Relaxed structures from a DFT study of BH2N(CH3)2 adsorbed on Mo(321)

They can include metastable forms and reference structures, such as a clean host or a free molecule. Learned potentials proposed many of the starting structures, and made any amorphous part.

A slab (BC2H8Mo66N), relaxed in rev-vdW-DF2 with the first 30 atoms held:
78
Lattice="9.9571 0 0 -1.9914 11.1768 0 0 0 25" pbc="T T F"
Mo 0 0 6
Mo 7.966 1.863 6
Mo 5.974 3.726 6
Mo 3.983 5.588 6
Mo 1.991 7.451 6
Mo 0 9.314 6
Mo 2.987 0.532 6.841
Mo 0.996 2.395 6.841
Mo 8.961 4.258 6.841
Mo 6.97 6.121 6.841
Mo 4.978 7.983 6.841
Mo 2.987 9.846 6.841
Mo 5.974 1.065 7.683
Mo 3.983 2.927 7.683
Mo 1.991 4.79 7.683
Mo 0 6.653 7.683
Mo 7.966 8.516 7.683
Mo 5.974 10.379 7.683
Mo 8.961 1.597 8.525
Mo 6.97 3.46 8.525
Mo 4.978 5.322 8.525
Mo 2.987 7.185 8.525
Mo 0.996 9.048 8.525
Mo -0.996 10.911 8.525
Mo 3.983 0.266 9.366
Mo 1.991 2.129 9.366
Mo 0 3.992 9.366
Mo 7.966 5.854 9.366
Mo 5.974 7.717 9.366
Mo 3.983 9.58 9.366
Mo 6.996 0.793 10.222
Mo 4.999 2.652 10.22
Mo 3.01 4.514 10.215
Mo 1.02 6.375 10.212
Mo -0.973 8.241 10.205
Mo 6.993 10.109 10.216
Mo 0.035 1.323 11.082
Mo 7.997 3.162 11.051
Mo 6.019 5.025 11.078
Mo 4.027 6.889 11.071
Mo 2.031 8.752 11.063
Mo 0.042 10.625 11.06
Mo 3.027 1.857 11.923
Mo 1.026 3.722 11.917
Mo -0.97 5.56 11.896
Mo 7.013 7.437 11.898
Mo 5.015 9.286 11.897
Mo 3.023 11.148 11.899
Mo 7.99 0.517 12.762
Mo 6.008 2.37 12.768
Mo 4.045 4.24 12.775
Mo 2.036 6.085 12.77
Mo 0.029 7.972 12.753
Mo 7.993 9.838 12.766
Mo 1.003 1.048 13.47
Mo 6.973 4.827 13.466
Mo 4.954 6.682 13.488
Mo 2.947 8.518 13.483
Mo 0.967 10.389 13.479
Mo 8.971 2.925 13.573
Mo 3.981 1.562 14.237
Mo 7.957 7.21 14.241
Mo 5.952 9.007 14.211
Mo 3.954 10.873 14.209
Mo 1.98 3.404 14.269
Mo -0.038 5.469 14.269
B 0.06 3.575 15.627
H 0.238 0.921 15.916
N 8.895 2.605 15.869
H 1.201 3.198 16.078
H -0.237 4.745 16.069
H 8.469 0.55 16.176
H 7.429 4.098 16.204
H 6.84 2.415 16.332
C 9.265 1.281 16.392
C 7.683 3.087 16.556
H 9.438 1.338 17.483
H 7.85 3.12 17.649

A slab (BC2H8Mo66N), relaxed in rev-vdW-DF2 with the first 30 atoms held:
78
Lattice="9.9571 0 0 -1.9914 11.1768 0 0 0 25" pbc="T T F"
Mo 0 0 6
Mo 7.966 1.863 6
Mo 5.974 3.726 6
Mo 3.983 5.588 6
Mo 1.991 7.451 6
Mo 0 9.314 6
Mo 2.987 0.532 6.841
Mo 0.996 2.395 6.841
Mo 8.961 4.258 6.841
Mo 6.97 6.121 6.841
Mo 4.978 7.983 6.841
Mo 2.987 9.846 6.841
Mo 5.974 1.065 7.683
Mo 3.983 2.927 7.683
Mo 1.991 4.79 7.683
Mo 0 6.653 7.683
Mo 7.966 8.516 7.683
Mo 5.974 10.379 7.683
Mo 8.961 1.597 8.525
Mo 6.97 3.46 8.525
Mo 4.978 5.322 8.525
Mo 2.987 7.185 8.525
Mo 0.996 9.048 8.525
Mo -0.996 10.911 8.525
Mo 3.983 0.266 9.366
Mo 1.991 2.129 9.366
Mo 0 3.992 9.366
Mo 7.966 5.854 9.366
Mo 5.974 7.717 9.366
Mo 3.983 9.58 9.366
Mo 6.994 0.786 10.215
Mo 5.002 2.657 10.206
Mo 3.011 4.521 10.216
Mo 1.021 6.381 10.221
Mo -0.973 8.24 10.224
Mo 6.99 10.102 10.22
Mo 0.042 1.3 11.071
Mo 8.005 3.164 11.066
Mo 6.019 5.034 11.062
Mo 4.023 6.902 11.076
Mo 2.026 8.751 11.053
Mo 0.04 10.614 11.077
Mo 3.023 1.853 11.896
Mo 1.033 3.701 11.898
Mo -0.955 5.562 11.901
Mo 7.015 7.439 11.915
Mo 5.003 9.31 11.922
Mo 3.005 11.157 11.876
Mo 8.004 0.5 12.776
Mo 6.009 2.364 12.757
Mo 4.016 4.245 12.767
Mo 2.021 6.108 12.77
Mo 0.037 7.963 12.777
Mo 8.01 9.824 12.784
Mo 0.963 1.092 13.49
Mo 8.929 2.933 13.483
Mo 6.946 4.796 13.479
Mo 4.984 6.627 13.471
Mo 2.996 8.518 13.533
Mo 0.984 10.418 13.458
Mo 3.943 1.636 14.227
Mo 1.968 3.427 14.22
Mo -0.019 5.29 14.217
Mo 7.966 7.145 14.236
Mo 5.952 8.96 14.269
Mo 3.929 10.992 14.274
H 3.07 8.269 15.56
B 4.009 9.12 15.645
H 5.112 8.619 16.057
H 1.543 9.897 16.395
N 3.602 10.374 16.397
H 5.583 11.049 16.733
C 2.277 10.405 17.035
H 3.944 0.27 17.192
C 4.617 11.009 17.258
H 6.301 0.86 17.504
H 2.315 9.891 18.014
H 4.743 10.433 18.193

A slab (BC2H8Mo66N), relaxed in rev-vdW-DF2 with the first 30 atoms held:
78
Lattice="9.9571 0 0 -1.9914 11.1768 0 0 0 25" pbc="T T F"
Mo 0 0 6
Mo 7.966 1.863 6
Mo 5.974 3.726 6
Mo 3.983 5.588 6
Mo 1.991 7.451 6
Mo 0 9.314 6
Mo 2.987 0.532 6.841
Mo 0.996 2.395 6.841
Mo 8.961 4.258 6.841
Mo 6.97 6.121 6.841
Mo 4.978 7.983 6.841
Mo 2.987 9.846 6.841
Mo 5.974 1.065 7.683
Mo 3.983 2.927 7.683
Mo 1.991 4.79 7.683
Mo 0 6.653 7.683
Mo 7.966 8.516 7.683
Mo 5.974 10.379 7.683
Mo 8.961 1.597 8.525
Mo 6.97 3.46 8.525
Mo 4.978 5.322 8.525
Mo 2.987 7.185 8.525
Mo 0.996 9.048 8.525
Mo -0.996 10.911 8.525
Mo 3.983 0.266 9.366
Mo 1.991 2.129 9.366
Mo 0 3.992 9.366
Mo 7.966 5.854 9.366
Mo 5.974 7.717 9.366
Mo 3.983 9.58 9.366
Mo 6.996 0.789 10.221
Mo 5.002 2.656 10.213
Mo 3.004 4.514 10.214
Mo 1.012 6.38 10.221
Mo -0.979 8.243 10.225
Mo 6.987 10.104 10.194
Mo 0.046 1.302 11.084
Mo 8.007 3.171 11.067
Mo 6.013 5.032 11.068
Mo 4.02 6.889 11.065
Mo 2.028 8.761 11.066
Mo 0.042 10.615 11.052
Mo 3.029 1.83 11.914
Mo 1.035 3.699 11.906
Mo -0.965 5.558 11.913
Mo 7.009 7.431 11.904
Mo 5.009 9.293 11.893
Mo 3.044 11.172 11.887
Mo 7.977 0.519 12.763
Mo 5.996 2.393 12.779
Mo 4.011 4.242 12.761
Mo 2.021 6.107 12.782
Mo 0.023 7.959 12.803
Mo 7.986 9.833 12.767
Mo 0.963 1.131 13.519
Mo 8.92 2.94 13.493
Mo 6.939 4.81 13.492
Mo 4.979 6.653 13.495
Mo 2.982 8.517 13.464
Mo 1.003 10.352 13.519
Mo 3.979 1.589 14.225
Mo 1.968 3.43 14.227
Mo -0.033 5.279 14.234
Mo 5.853 9.01 14.207
Mo 3.961 10.908 14.222
Mo 8.055 7.186 14.302
H -1.685 10.39 14.559
B -0.733 9.378 14.755
H 0.327 10.034 15.231
N -1.25 8.579 15.964
H 0.604 7.572 16.173
H 6.95 9.769 16.226
C -0.179 8.007 16.812
C 7.722 9.25 16.829
H 0.277 8.799 17.435
H -1.745 10.03 17.443
H -0.596 7.227 17.467
H 7.229 8.522 17.489

A slab (BC2H8Mo66N), relaxed in rev-vdW-DF2 with the first 30 atoms held:
78
Lattice="9.9571 0 0 -1.9914 11.1768 0 0 0 25" pbc="T T F"
Mo 0 0 6
Mo 7.966 1.863 6
Mo 5.974 3.726 6
Mo 3.983 5.588 6
Mo 1.991 7.451 6
Mo 0 9.314 6
Mo 2.987 0.532 6.841
Mo 0.996 2.395 6.841
Mo 8.961 4.258 6.841
Mo 6.97 6.121 6.841
Mo 4.978 7.983 6.841
Mo 2.987 9.846 6.841
Mo 5.974 1.065 7.683
Mo 3.983 2.927 7.683
Mo 1.991 4.79 7.683
Mo 0 6.653 7.683
Mo 7.966 8.516 7.683
Mo 5.974 10.379 7.683
Mo 8.961 1.597 8.525
Mo 6.97 3.46 8.525
Mo 4.978 5.322 8.525
Mo 2.987 7.185 8.525
Mo 0.996 9.048 8.525
Mo -0.996 10.911 8.525
Mo 3.983 0.266 9.366
Mo 1.991 2.129 9.366
Mo 0 3.992 9.366
Mo 7.966 5.854 9.366
Mo 5.974 7.717 9.366
Mo 3.983 9.58 9.366
Mo 6.989 0.79 10.223
Mo 4.999 2.652 10.219
Mo 3.01 4.512 10.215
Mo 1.019 6.381 10.206
Mo -0.971 8.247 10.218
Mo 6.996 10.106 10.22
Mo 0.027 1.298 11.045
Mo 8.008 3.162 11.079
Mo 6.016 5.025 11.072
Mo 4.024 6.887 11.065
Mo 2.037 8.761 11.059
Mo 0.038 10.63 11.079
Mo 5.019 -0.001 11.922
Mo 3.011 1.858 11.905
Mo 1.012 3.704 11.889
Mo -0.956 5.576 11.898
Mo 7.008 7.426 11.898
Mo 5.021 9.286 11.898
Mo 8.001 0.509 12.77
Mo 6.022 2.375 12.787
Mo 4.019 4.21 12.779
Mo 2.028 6.107 12.755
Mo 0.033 7.97 12.77
Mo 8 9.83 12.773
Mo 1.012 1.072 13.527
Mo 8.947 2.969 13.466
Mo 6.938 4.818 13.488
Mo 4.944 6.655 13.483
Mo 2.968 8.524 13.479
Mo 1.011 10.361 13.465
Mo -0.024 5.347 14.238
Mo 7.944 7.15 14.215
Mo 5.955 9.012 14.218
Mo 4 10.86 14.23
Mo 3.957 1.511 14.3
Mo 1.925 3.578 14.255
H 0.954 0.887 15.522
B 1.945 1.691 15.607
H 1.554 2.84 16.031
H 0.58 10.321 16.183
N 3.136 1.179 16.376
H 3.872 3.095 16.904
C 1.076 10.986 16.909
H 2.087 10.599 17.106
C 3.773 2.093 17.344
H 4.776 1.72 17.602
H 0.489 10.973 17.847
H 3.166 2.165 18.265

A slab (BC2H8Mo66N), relaxed in rev-vdW-DF2 with the first 30 atoms held:
78
Lattice="9.9571 0 0 -1.9914 11.1768 0 0 0 25" pbc="T T F"
Mo 0 0 6
Mo 7.966 1.863 6
Mo 5.974 3.726 6
Mo 3.983 5.588 6
Mo 1.991 7.451 6
Mo 0 9.314 6
Mo 2.987 0.532 6.841
Mo 0.996 2.395 6.841
Mo 8.961 4.258 6.841
Mo 6.97 6.121 6.841
Mo 4.978 7.983 6.841
Mo 2.987 9.846 6.841
Mo 5.974 1.065 7.683
Mo 3.983 2.927 7.683
Mo 1.991 4.79 7.683
Mo 0 6.653 7.683
Mo 7.966 8.516 7.683
Mo 5.974 10.379 7.683
Mo 8.961 1.597 8.525
Mo 6.97 3.46 8.525
Mo 4.978 5.322 8.525
Mo 2.987 7.185 8.525
Mo 0.996 9.048 8.525
Mo -0.996 10.911 8.525
Mo 3.983 0.266 9.366
Mo 1.991 2.129 9.366
Mo 0 3.992 9.366
Mo 7.966 5.854 9.366
Mo 5.974 7.717 9.366
Mo 3.983 9.58 9.366
Mo 6.988 0.8 10.219
Mo 4.995 2.657 10.226
Mo 3.003 4.511 10.196
Mo 1.02 6.375 10.221
Mo -0.975 8.239 10.21
Mo 6.986 10.104 10.212
Mo 0.035 1.305 11.064
Mo 8.002 3.183 11.08
Mo 6.017 5.021 11.066
Mo 4.027 6.89 11.075
Mo 2.033 8.758 11.064
Mo 0.038 10.614 11.065
Mo 3.016 1.831 11.887
Mo 1.037 3.705 11.912
Mo -0.951 5.569 11.901
Mo 7.01 7.409 11.913
Mo 5.016 9.305 11.897
Mo 3.024 11.148 11.905
Mo 7.996 0.53 12.777
Mo 6.014 2.381 12.797
Mo 4.012 4.235 12.784
Mo 2.011 6.106 12.761
Mo 0.014 7.979 12.773
Mo 7.977 9.836 12.756
Mo 1.003 1.071 13.482
Mo 8.974 2.95 13.479
Mo 4.96 6.742 13.462
Mo 2.946 8.544 13.489
Mo 0.943 10.354 13.493
Mo 6.947 4.758 13.602
Mo 4.023 1.525 14.238
Mo 0.006 5.311 14.23
Mo 7.974 7.185 14.213
Mo 5.953 9.054 14.22
Mo 3.955 10.87 14.239
Mo 1.9 3.449 14.25
H 4.062 4.485 14.653
B 5.067 3.566 14.817
H 4.527 2.658 15.646
N 6.103 4.301 15.67
H 7.294 2.562 15.902
H 4.935 6.066 15.941
C 6.947 3.415 16.502
C 5.59 5.389 16.518
H 7.818 3.976 16.873
H 6.426 5.983 16.92
H 6.363 3.033 17.36
H 4.999 4.974 17.358
